Relaxed crystal structures

Cs2NaInBi2 (Ibam), relaxed in r2SCAN+rVV10:
{"group": "Ibam", "cell": {"a": 7.496, "b": 17.401, "c": 7.455}, "sites": [["Cs", "8j", 0.2364, 0.1701, 0], ["Na", "4a", 0, 0, 0.25], ["In", "4b", 0.5, 0, 0.25], ["Bi", "8j", 0.2213, 0.4041, 0]]}

K2NaInP2 (Ibam), relaxed in r2SCAN+rVV10:
{"group": "Ibam", "cell": {"a": 6.592, "b": 14.8, "c": 6.595}, "sites": [["K", "8j", 0.237, 0.1765, 0], ["Na", "4a", 0, 0, 0.25], ["In", "4b", 0.5, 0, 0.25], ["P", "8j", 0.2169, 0.4005, 0]]}

K3InBi2 (Ibam), relaxed in r2SCAN+rVV10:
{"group": "Ibam", "cell": {"a": 8.364, "b": 15.586, "c": 7.525}, "sites": [["K", "8j", 0.2977, 0.1732, 0], ["K", "4a", 0, 0, 0.25], ["In", "4b", 0.5, 0, 0.25], ["Bi", "8j", 0.2006, 0.3962, 0]]}

K3InSb2 (Ibam), relaxed in r2SCAN+rVV10:
{"group": "Ibam", "cell": {"a": 8.189, "b": 15.389, "c": 7.376}, "sites": [["K", "8j", 0.2934, 0.1748, 0], ["K", "4a", 0, 0, 0.25], ["In", "4b", 0.5, 0, 0.25], ["Sb", "8j", 0.1979, 0.3976, 0]]}

RbK2InAs2 (Ibam), relaxed in r2SCAN+rVV10:
{"group": "Ibam", "cell": {"a": 8.258, "b": 14.423, "c": 6.978}, "sites": [["K", "8j", 0.3139, 0.1834, 0], ["Rb", "4a", 0, 0, 0.25], ["In", "4b", 0.5, 0, 0.25], ["As", "8j", 0.1842, 0.4004, 0]]}

RbK2InSb2 (Ibam), no spin, relaxed in r2SCAN+rVV10:
{"group": "Ibam", "cell": {"a": 8.897, "b": 14.821, "c": 7.461}, "sites": [["K", "8j", 0.3189, 0.1773, 0], ["Rb", "4a", 0, 0, 0.25], ["In", "4b", 0.5, 0, 0.25], ["Sb", "8j", 0.188, 0.3998, 0]]}

RbK2InBi2 (Ibam), relaxed in r2SCAN+rVV10:
{"group": "Ibam", "cell": {"a": 9.093, "b": 14.943, "c": 7.63}, "sites": [["K", "8j", 0.3222, 0.1754, 0], ["Rb", "4a", 0, 0, 0.25], ["In", "4b", 0.5, 0, 0.25], ["Bi", "8j", 0.191, 0.3988, 0]]}

K2AgInSb2 (Ibam), relaxed in r2SCAN+rVV10:
{"group": "Ibam", "cell": {"a": 6.688, "b": 16.248, "c": 6.839}, "sites": [["K", "8j", 0.2381, 0.1696, 0], ["Ag", "4a", 0, 0, 0.25], ["In", "4b", 0.5, 0, 0.25], ["Sb", "8j", 0.2435, 0.3949, 0]]}

Na3InAs2 (Ibam), relaxed in r2SCAN+rVV10:
{"group": "Ibam", "cell": {"a": 6.414, "b": 14.264, "c": 6.566}, "sites": [["Na", "8j", 0.266, 0.1828, 0], ["Na", "4a", 0, 0, 0.25], ["In", "4b", 0.5, 0, 0.25], ["As", "8j", 0.2222, 0.3863, 0]]}

CsRb2InAs2 (Ibam), relaxed in r2SCAN+rVV10:
{"group": "Ibam", "cell": {"a": 8.53, "b": 14.845, "c": 7.162}, "sites": [["Rb", "8j", 0.3, 0.1789, 0], ["Cs", "4a", 0, 0, 0.25], ["In", "4b", 0.5, 0, 0.25], ["As", "8j", 0.1754, 0.4039, 0]]}

RbK2InAs2 (Pbcm), relaxed in r2SCAN+rVV10:
{"group": "Pbcm", "cell": {"a": 15.078, "b": 7.649, "c": 6.971}, "sites": [["Rb", "4d", 0.9251, 0.0161, 0.25], ["K", "4d", 0.5678, 0.4584, 0.25], ["K", "4c", 0.2582, 0.25, 0], ["In", "4c", 0.7457, 0.25, 0], ["As", "4d", 0.1564, 0.945, 0.25], ["As", "4d", 0.3533, 0.5573, 0.25]]}

RbK2InAs2 (Cmce), relaxed in r2SCAN+rVV10:
{"group": "Cmce", "cell": {"a": 13.596, "b": 15.719, "c": 7.162}, "sites": [["Rb", "8e", 0.25, 0.1772, 0.25], ["K", "8f", 0, 0.1807, 0.7347], ["K", "8d", 0.391, 0, 0], ["In", "8d", 0.1319, 0, 0], ["As", "8e", 0.25, 0.4009, 0.25], ["As", "8f", 0, 0.107, 0.167]]}
